Relaxed point defects in TeSe3Cd4 (I-42m)

Each is one defect in a periodic cell, named by the atoms that it adds and removes. Nearby atoms may have rearranged, and its site needn't be the most stable one. Unless it was free, the lattice is the bulk crystal's, which may come from another functional.

Cd in place of one Te atom (Cd25Se18Te5, charge -1, atomic moments summing to 0.5 μB), relaxed in r2SCAN:
48
Lattice="3.1218 -9.3653 -6.225 3.1218 9.3653 -6.225 9.3653 -3.1218 6.225" pbc="T T T"
Cd 6.269 0.007 -12.003
Se 6.252 -3.202 -9.234
Se 9.489 -0.054 -9.186
Se 6.267 3.193 -9.231
Cd 4.749 -4.823 -7.751
Cd 7.767 -1.542 -7.797
Cd 4.768 1.498 -7.824
Te 3.151 3.204 -6.281
Se 6.259 -0.013 -6.22
Se 6.249 -6.302 -6.142
Te 9.377 -3.16 -6.147
Cd 11.089 -1.477 -4.666
Cd 7.76 1.541 -4.65
Cd 4.773 4.879 -4.69
Cd 4.761 -1.515 -4.621
Cd 7.726 -4.786 -4.544
Cd 4.814 -7.773 -4.379
Cd 13.946 -4.748 -4.427
Se 9.257 6.209 -3.251
Se 9.396 0.014 -3.176
Se 3.162 0.067 -3.188
Se 6.235 3.185 -3.179
Se 6.228 -3.118 -3.069
Se 9.371 -6.287 -3.048
Se 12.396 -3.103 -2.983
Cd 1.028 -1.052 -1.992
Cd 7.889 -1.582 -1.642
Cd 4.624 1.694 -1.643
Cd 10.83 1.677 -1.643
Cd 7.863 4.629 -1.613
Cd 8.105 -8.061 -1.468
Cd 10.792 -4.624 -1.514
Cd 4.452 -4.403 -1.496
Te 6.205 -6.292 -0.19
Se 2.804 -2.795 -0.155
Se 9.692 -9.703 -0.103
Te 12.469 -6.272 0.033
Se 9.304 -3.084 0.046
Te 6.232 0.028 -0.031
Se 9.378 3.164 0.013
Cd 7.737 -4.705 1.509
Cd 4.5 -1.61 1.498
Cd 10.906 -1.536 1.542
Cd 10.854 -8.005 1.575
Cd 7.865 1.65 1.591
Se 9.312 -6.299 2.969
Se 9.381 0.03 3.082
Cd 8.254 -2.12 4.26

One interstitial Cd atom (Cd65Se48Te16, charge +2), relaxed in r2SCAN:
129
Lattice="0 -12.487 -12.4499 -12.487 0 -12.4499 12.487 0 -12.4499" pbc="T T T"
Cd -1.478 -10.94 -32.715
Se -0.016 -12.481 -31.122
Cd -4.746 -10.988 -29.501
Cd 1.513 -10.997 -29.517
Cd -1.48 -7.736 -29.54
Se -3.12 -12.481 -28.01
Se -0.004 -9.369 -28.024
Cd 1.8 -8.014 -26.668
Cd -1.639 -4.609 -26.669
Cd -7.87 -10.858 -26.507
Cd -1.613 -10.884 -26.51
Cd 4.646 -10.88 -26.522
Cd -4.617 -7.893 -26.526
Te 0.056 -6.3 -24.968
Se -3.133 -9.387 -24.918
Se 3.151 -9.383 -24.893
Cd -4.613 -10.892 -23.288
Cd 1.638 -10.888 -23.298
Cd -10.849 -10.823 -23.276
Cd 7.869 -10.813 -23.293
Cd -1.599 -8.036 -23.29
Cd -7.904 -7.87 -23.281
Cd 4.653 -7.871 -23.295
Cd -1.568 -4.66 -23.347
Cd -4.836 -4.597 -23.27
Cd 1.789 -4.641 -23.294
Cd -1.632 -1.398 -23.272
Se -9.352 -12.481 -21.815
Se 3.128 -12.479 -21.783
Se -6.247 -9.37 -21.82
Se 0.041 -9.389 -21.764
Se 6.245 -9.362 -21.78
Se 3.148 -6.277 -21.767
Se -3.092 -6.233 -21.789
Se 0 -3.14 -21.785
Se 9.333 -12.426 -21.738
Cd -7.731 -10.992 -20.283
Cd -1.49 -11.024 -20.293
Cd 4.756 -10.992 -20.284
Cd 1.531 -7.768 -20.256
Cd -10.989 -7.733 -20.287
Cd 7.751 -7.732 -20.292
Cd 4.789 -4.754 -20.296
Cd -7.793 -4.743 -20.266
Cd -4.769 -1.461 -20.26
Cd -4.863 -7.837 -20.189
Cd 1.618 -1.385 -20.175
Cd -1.487 -4.751 -20.058
Se 0.013 -12.481 -18.68
Se 6.238 -12.471 -18.658
Te -9.36 -9.363 -18.682
Te -3.082 -9.355 -18.688
Te 3.144 -9.382 -18.654
Te 9.358 -9.357 -18.663
Se 6.246 -6.255 -18.68
Se -6.247 -6.207 -18.676
Te 3.132 -3.165 -18.674
Se 0.051 -6.285 -18.631
Te -3.159 -3.074 -18.63
Cd -4.746 -10.976 -17.085
Cd 1.496 -10.995 -17.057
Cd -7.722 -7.746 -17.073
Cd 4.759 -7.736 -17.056
Cd 7.742 -4.751 -17.102
Cd -10.992 -4.746 -17.095
Cd 4.749 -1.49 -17.077
Cd -1.493 -7.739 -17.02
Cd -4.751 -4.75 -17.024
Cd 1.504 -4.749 -17.013
Cd -7.732 -1.484 -17.049
Cd -1.48 -1.485 -17.024
Se -3.089 -12.467 -15.591
Se 3.126 -12.48 -15.561
Se -6.232 -9.365 -15.569
Se 0.012 -9.367 -15.561
Se 6.241 -9.368 -15.561
Se 3.136 -6.25 -15.555
Se 9.349 -6.265 -15.587
Se -9.345 -6.216 -15.583
Se -3.117 -6.238 -15.555
Se -6.238 -3.109 -15.559
Se 0.003 -3.121 -15.553
Se 6.241 -3.144 -15.584
Se 3.132 -0.005 -15.567
Cd 7.79 -1.527 -14.195
Cd -1.63 -10.824 -14.064
Cd -4.61 -7.866 -14.061
Cd 1.627 -7.865 -14.054
Cd -7.833 -4.612 -14.056
Cd 4.595 -4.606 -14.061
Cd -10.837 -1.622 -14.078
Cd -4.602 -1.627 -14.053
Cd 1.633 -1.626 -14.061
Cd -1.623 -4.615 -14.046
Te 0.045 -12.446 -12.49
Se -3.115 -9.352 -12.453
Se 3.125 -9.363 -12.456
Te 6.217 -6.28 -12.486
Te -6.227 -6.24 -12.45
Te 0.005 -6.242 -12.451
Se -9.344 -3.105 -12.468
Se -3.117 -3.12 -12.451
Se 3.118 -3.122 -12.453
Te -6.241 0 -12.46
Te 0.006 -0.009 -12.451
Se 9.353 -3.1 -12.425
Te 6.263 -0.008 -12.428
Cd -1.623 -7.857 -10.838
Cd -4.597 -4.614 -10.837
Cd 1.619 -4.612 -10.839
Cd -7.837 -1.63 -10.838
Cd -1.624 -1.637 -10.838
Cd 4.58 -1.617 -10.846
Se 0.005 -9.353 -9.341
Se -3.117 -6.243 -9.34
Se 3.116 -6.237 -9.341
Se -6.23 -3.124 -9.342
Se 0.004 -3.118 -9.34
Se 6.192 -3.077 -9.286
Se -3.117 -0.008 -9.342
Cd -1.489 -4.748 -7.85
Cd -4.743 -1.497 -7.839
Cd 1.49 -1.491 -7.848
Se 0.004 -6.239 -6.236
Te -3.115 -3.124 -6.238
Te 3.115 -3.091 -6.212
Se -6.236 0.001 -6.231
Cd -1.487 -1.495 -4.651
Se 0.019 -3.104 -3.132

One Cd vacancy (Cd63Se48Te16, charge -2), relaxed in r2SCAN:
127
Lattice="0 -12.487 -12.4499 -12.487 0 -12.4499 12.487 0 -12.4499" pbc="T T T"
Cd -1.409 -10.908 -32.821
Te -3.107 -9.384 -31.13
Cd 1.505 -10.988 -29.566
Cd -4.751 -10.989 -29.51
Cd -1.499 -7.735 -29.52
Se 3.122 -12.486 -28.024
Se -6.243 -9.371 -28.006
Se 0.006 -9.371 -28.025
Se -3.117 -6.239 -28.002
Cd -1.63 -10.856 -26.519
Cd 4.623 -10.867 -26.515
Cd -4.634 -7.861 -26.501
Cd 1.624 -7.868 -26.517
Cd -1.623 -4.595 -26.502
Cd -7.945 -10.771 -26.443
Te 6.251 -12.484 -24.892
Se -3.126 -9.37 -24.901
Se 3.126 -9.365 -24.901
Te -6.261 -6.266 -24.864
Te 0.007 -6.24 -24.895
Se -3.099 -3.102 -24.88
Se -9.514 -9.515 -24.81
Te -12.264 -12.263 -24.652
Cd -7.987 -7.99 -23.374
Cd -1.511 -1.516 -23.392
Cd -4.662 -10.871 -23.299
Cd 1.629 -10.86 -23.285
Cd 7.915 -10.858 -23.279
Cd -1.633 -7.868 -23.29
Cd 4.625 -7.865 -23.28
Cd -4.61 -4.612 -23.294
Cd 1.633 -4.576 -23.281
Se -9.457 -12.385 -21.926
Se -12.382 -9.465 -21.921
Se -6.275 -9.379 -21.797
Se 0.001 -9.366 -21.784
Se 6.252 -9.366 -21.786
Se -9.377 -6.281 -21.796
Se -3.122 -6.247 -21.782
Se 3.125 -6.238 -21.787
Se -6.246 -3.127 -21.781
Se 0.004 -3.102 -21.788
Se -3.098 -0.002 -21.788
Cd -7.815 -11.1 -20.37
Cd -11.099 -7.821 -20.366
Cd 1.591 -1.414 -20.377
Cd -1.501 -11 -20.277
Cd 4.756 -10.988 -20.276
Cd -4.78 -7.766 -20.311
Cd 1.501 -7.733 -20.276
Cd 7.758 -7.74 -20.274
Cd -7.765 -4.785 -20.311
Cd -1.474 -4.729 -20.304
Cd 4.754 -4.735 -20.276
Cd -4.727 -1.479 -20.304
Se -6.242 -12.475 -18.671
Se 0.005 -12.482 -18.666
Te -9.363 -9.369 -18.729
Te -3.125 -9.361 -18.674
Te 3.121 -9.368 -18.665
Se -12.473 -6.247 -18.67
Se -6.245 -6.248 -18.684
Se -0.007 -6.247 -18.673
Se 6.25 -6.242 -18.671
Te -9.36 -3.128 -18.675
Te -3.119 -3.122 -18.679
Te 3.112 -3.111 -18.682
Se -6.245 -0.011 -18.673
Se 0.011 0.001 -18.714
Cd -7.759 -7.762 -17.089
Cd -4.752 -4.755 -17.065
Cd 1.503 -4.751 -17.061
Cd 7.744 -4.746 -17.056
Cd -1.467 -1.473 -17.097
Cd 4.757 -1.502 -17.071
Cd -4.733 -11.005 -17.046
Cd 1.494 -10.991 -17.01
Cd -1.474 -7.764 -17.033
Cd 4.756 -7.735 -17.046
Cd -11.005 -4.735 -17.045
Cd -7.763 -1.478 -17.035
Se -6.241 -9.364 -15.564
Se -9.361 -6.244 -15.565
Se -3.123 -6.248 -15.566
Se 3.123 -6.243 -15.556
Se -6.246 -3.126 -15.567
Se -0.002 -3.117 -15.571
Se 6.253 -3.119 -15.551
Se -3.112 -0.007 -15.573
Se -3.093 -12.467 -15.526
Se 0.001 -9.369 -15.528
Se -12.467 -3.095 -15.526
Se -9.371 -0.003 -15.531
Cd -4.629 -1.615 -14.052
Cd 1.636 -1.634 -14.069
Cd 7.896 -1.624 -14.052
Cd -4.593 -7.894 -14.043
Cd 1.725 -7.942 -13.993
Cd -7.892 -4.595 -14.044
Cd -1.61 -4.634 -14.048
Cd 4.632 -4.634 -14.049
Cd -1.506 -10.966 -13.92
Cd -10.968 -1.506 -13.92
Te -0.003 -6.283 -12.46
Te -6.242 -6.243 -12.457
Se -3.12 -3.124 -12.455
Te -6.276 -0.007 -12.464
Te 0.001 -0.003 -12.452
Se -3.097 -9.365 -12.444
Se -9.364 -3.098 -12.447
Se 3.12 -3.13 -12.449
Cd 1.619 -4.666 -10.846
Cd -4.613 -4.618 -10.831
Cd -7.929 -1.571 -10.751
Cd -1.632 -1.635 -10.83
Cd 4.621 -1.636 -10.838
Cd -1.567 -7.937 -10.746
Se -3.119 -6.242 -9.339
Se -6.237 -3.122 -9.339
Se 0.003 -3.131 -9.34
Se -3.128 0.001 -9.342
Se 3.123 -0.002 -9.334
Cd -1.494 -4.76 -7.824
Cd -4.756 -1.497 -7.824
Cd 1.488 -1.502 -7.825
Te -3.108 -3.112 -6.211
Cd -1.485 -1.486 -4.577

One Se vacancy (Cd64Se47Te16, charge -2), relaxed in r2SCAN:
127
Lattice="0 -12.487 -12.4499 -12.487 0 -12.4499 12.487 0 -12.4499" pbc="T T T"
Cd -0.981 -11.545 -32.778
Te -2.892 -9.638 -31.303
Se -0.009 -6.301 -31.119
Te 2.886 -9.623 -30.953
Cd -4.637 -10.997 -29.552
Cd -1.526 -7.89 -29.569
Cd 0.975 -11.532 -29.494
Se -6.204 -9.385 -28.064
Se -0.007 -9.388 -27.988
Se 6.221 -9.388 -28.015
Se 3.115 -6.287 -28.02
Se -0.016 -3.149 -28.015
Cd -1.657 -4.69 -26.558
Cd -7.836 -10.87 -26.541
Cd 4.596 -10.898 -26.5
Cd -1.663 -10.843 -26.495
Cd -4.614 -7.892 -26.512
Cd 1.606 -7.911 -26.506
Se 3.129 -9.373 -24.874
Se 9.347 -9.371 -24.918
Te -6.245 -6.256 -24.902
Te -0.022 -6.267 -24.906
Te 6.24 -6.265 -24.893
Te -0.011 -0.021 -24.885
Se -3.148 -9.358 -24.843
Cd 1.618 -10.883 -23.29
Cd 7.883 -10.898 -23.288
Cd -10.832 -10.838 -23.298
Cd -7.878 -7.889 -23.286
Cd -4.616 -4.623 -23.284
Cd 1.595 -4.612 -23.295
Cd -1.683 -1.69 -23.316
Cd -4.658 -10.86 -23.245
Cd 4.619 -7.879 -23.243
Cd -1.65 -7.844 -23.241
Se -9.363 -12.485 -21.816
Se -0.007 -9.375 -21.781
Se 6.251 -9.398 -21.775
Se 9.361 -6.284 -21.768
Se 3.106 -6.233 -21.782
Se -0.025 -3.142 -21.827
Se 6.216 -3.127 -21.771
Se -6.285 -9.373 -21.729
Se -9.361 -6.31 -21.719
Se -3.134 -6.215 -21.728
Se -6.209 -3.152 -21.717
Cd -1.509 -10.997 -20.273
Cd 4.759 -11.034 -20.264
Cd 1.475 -7.726 -20.278
Cd 0.959 -0.982 -20.333
Cd -7.843 -10.984 -20.236
Cd -10.976 -7.869 -20.225
Cd 7.832 -7.87 -20.219
Cd -4.769 -7.738 -20.25
Cd -7.729 -4.79 -20.238
Cd -1.516 -4.655 -20.233
Cd 4.627 -4.651 -20.222
Cd -4.648 -1.533 -20.225
Te 2.872 -2.885 -18.854
Se 6.227 -6.263 -18.751
Te 3.119 -9.374 -18.678
Se 0.001 -6.219 -18.668
Te 9.352 -3.144 -18.695
Se -6.221 -0.03 -18.659
Se 6.212 -0.01 -18.675
Te -3.127 -9.373 -18.649
Se -6.24 -6.262 -18.589
Te -9.371 -3.151 -18.641
Te -2.88 -2.896 -18.503
Cd -4.777 -11.02 -17.06
Cd 1.495 -11.003 -17.056
Cd -7.845 -7.866 -17.118
Cd -1.478 -7.722 -17.054
Cd 4.768 -7.734 -17.075
Cd -11.023 -4.804 -17.051
Cd 7.71 -4.789 -17.101
Cd -4.635 -4.654 -17.115
Cd 1.517 -4.635 -17.107
Cd 4.627 -1.519 -17.122
Cd -7.728 -1.502 -17.047
Cd -0.967 -0.981 -17.041
Se -0.002 -9.375 -15.558
Se 9.351 -6.312 -15.635
Se -3.111 -6.233 -15.559
Se 3.122 -6.207 -15.618
Se -6.224 -3.135 -15.567
Se 6.191 -3.141 -15.638
Se -9.374 -0.018 -15.557
Se 9.356 -0.018 -15.568
Se 0.007 -3.128 -15.528
Se -3.116 -0.017 -15.531
Se 3.117 -0.023 -15.533
Cd -4.628 -7.872 -14.094
Cd 1.642 -7.839 -14.095
Cd -7.858 -4.651 -14.089
Cd 4.611 -4.617 -14.063
Cd 7.816 -1.659 -14.116
Cd -4.596 -1.63 -14.05
Cd -1.632 -10.878 -14.046
Cd -1.6 -4.607 -14.043
Cd -10.879 -1.65 -14.042
Cd 1.668 -1.681 -14.037
Se 3.143 -9.357 -12.508
Se -9.358 -3.153 -12.474
Se 9.326 -3.17 -12.528
Te -0.001 -0.015 -12.461
Te 0.011 -6.263 -12.436
Se -3.137 -3.154 -12.414
Se 3.145 -3.168 -12.382
Te -6.243 -0.011 -12.445
Te 6.238 -0.038 -12.448
Cd -1.621 -7.905 -10.829
Cd 1.641 -4.679 -10.78
Cd -4.638 -4.644 -10.79
Cd 4.655 -1.662 -10.783
Cd -7.898 -1.627 -10.835
Cd -1.622 -1.636 -10.844
Se 0.004 -9.379 -9.361
Se 9.353 -0.041 -9.376
Se -0.004 -3.147 -9.325
Se -3.126 -0.009 -9.332
Se 3.115 -0.028 -9.323
Cd -1.484 -4.795 -7.825
Cd -4.776 -1.487 -7.831
Cd 1.494 -1.53 -7.811
Se -0.009 -0.017 -6.219
Cd -1.514 -1.525 -4.616
